Relaxed structures: β-Ga2O3/β-Al0.25Ga1.75O3 on β-AlIn0.5Ga0.5O3(001)

Each layer is strained to the substrate's lattice, and an alloy is one ordered cell. In a superlattice, the layers' middles were held while the interfaces relaxed.

A superlattice of the two layers (Al3Ga37O60), relaxed in r2SCAN:
100
Lattice="12.395 0 0 0 3.068 0 5.3981 0 27.9247" pbc="T T T"
O 1.846 0 0.595
O 8.002 1.534 0.65
Ga 10.989 0 1.155
Ga 4.858 1.534 1.177
O 5.859 0 1.449
O 11.982 1.534 1.436
Al 7.717 0 1.746
Ga 1.532 1.534 1.741
O 9.562 0 2.375
O 3.449 1.534 2.418
O 1.37 0 3.15
O 7.546 1.534 3.109
Ga 3.287 0 3.831
Ga 9.435 1.534 3.795
O 5.214 0 4.137
O 11.367 1.534 4.109
Ga 12.362 0 4.389
Ga 6.205 1.534 4.427
O 9.109 0 4.947
O 2.965 1.534 4.984
O 12.829 0 6.16
O 6.608 1.534 6.219
Ga 9.581 0 6.721
Ga 3.46 1.534 6.753
O 4.461 0 7.023
O 10.574 1.534 6.999
Al 6.318 0 7.315
Ga 12.521 1.534 7.308
O 8.159 0 7.944
O 2.043 1.534 7.985
O 12.359 0 8.714
O 6.143 1.534 8.677
Ga 1.88 0 9.399
Ga 8.03 1.534 9.363
O 3.808 0 9.702
O 9.962 1.534 9.673
Ga 10.956 0 9.955
Ga 4.8 1.534 9.994
O 7.703 0 10.516
O 13.957 1.534 10.552
O 11.419 0 11.728
O 5.205 1.534 11.787
Ga 8.173 0 12.291
Ga 14.452 1.534 12.32
O 3.059 0 12.598
O 9.164 1.534 12.57
Al 4.92 0 12.886
Ga 11.109 1.534 12.876
O 6.757 0 13.524
O 13.033 1.534 13.55
O 4.745 1.534 14.25
O 10.95 0 14.282
Ga 12.861 0 14.962
Ga 6.634 1.534 14.951
O 14.788 0 15.278
O 8.568 1.534 15.259
Ga 9.562 0 15.545
Ga 3.388 1.534 15.545
O 6.32 0 16.105
O 12.528 1.534 16.109
O 10.034 0 17.318
O 3.849 1.534 17.322
Ga 6.796 0 17.881
Ga 12.996 1.534 17.884
O 13.983 0 18.162
O 7.786 1.534 18.162
Ga 15.912 0 18.474
Ga 9.715 1.534 18.474
O 5.421 0 19.153
O 11.619 1.534 19.153
O 9.554 0 19.883
O 15.751 1.534 19.883
Ga 11.458 0 20.562
Ga 5.261 1.534 20.562
O 13.387 0 20.874
O 7.189 1.534 20.874
Ga 8.178 0 21.153
Ga 14.375 1.534 21.153
O 4.934 0 21.713
O 11.132 1.534 21.713
O 8.648 0 22.927
O 14.845 1.534 22.927
Ga 5.404 0 23.487
Ga 11.602 1.534 23.487
O 12.59 0 23.76
O 6.395 1.534 23.767
Ga 14.514 0 24.08
Ga 8.327 1.534 24.082
O 16.421 0 24.753
O 10.229 1.534 24.76
O 8.167 0 25.492
O 14.355 1.534 25.491
Ga 10.078 0 26.175
Ga 16.257 1.534 26.158
O 12.007 0 26.479
O 5.79 1.534 26.47
Ga 6.779 0 26.747
Ga 12.992 1.534 26.785
O 15.923 0 27.307
O 9.763 1.534 27.33
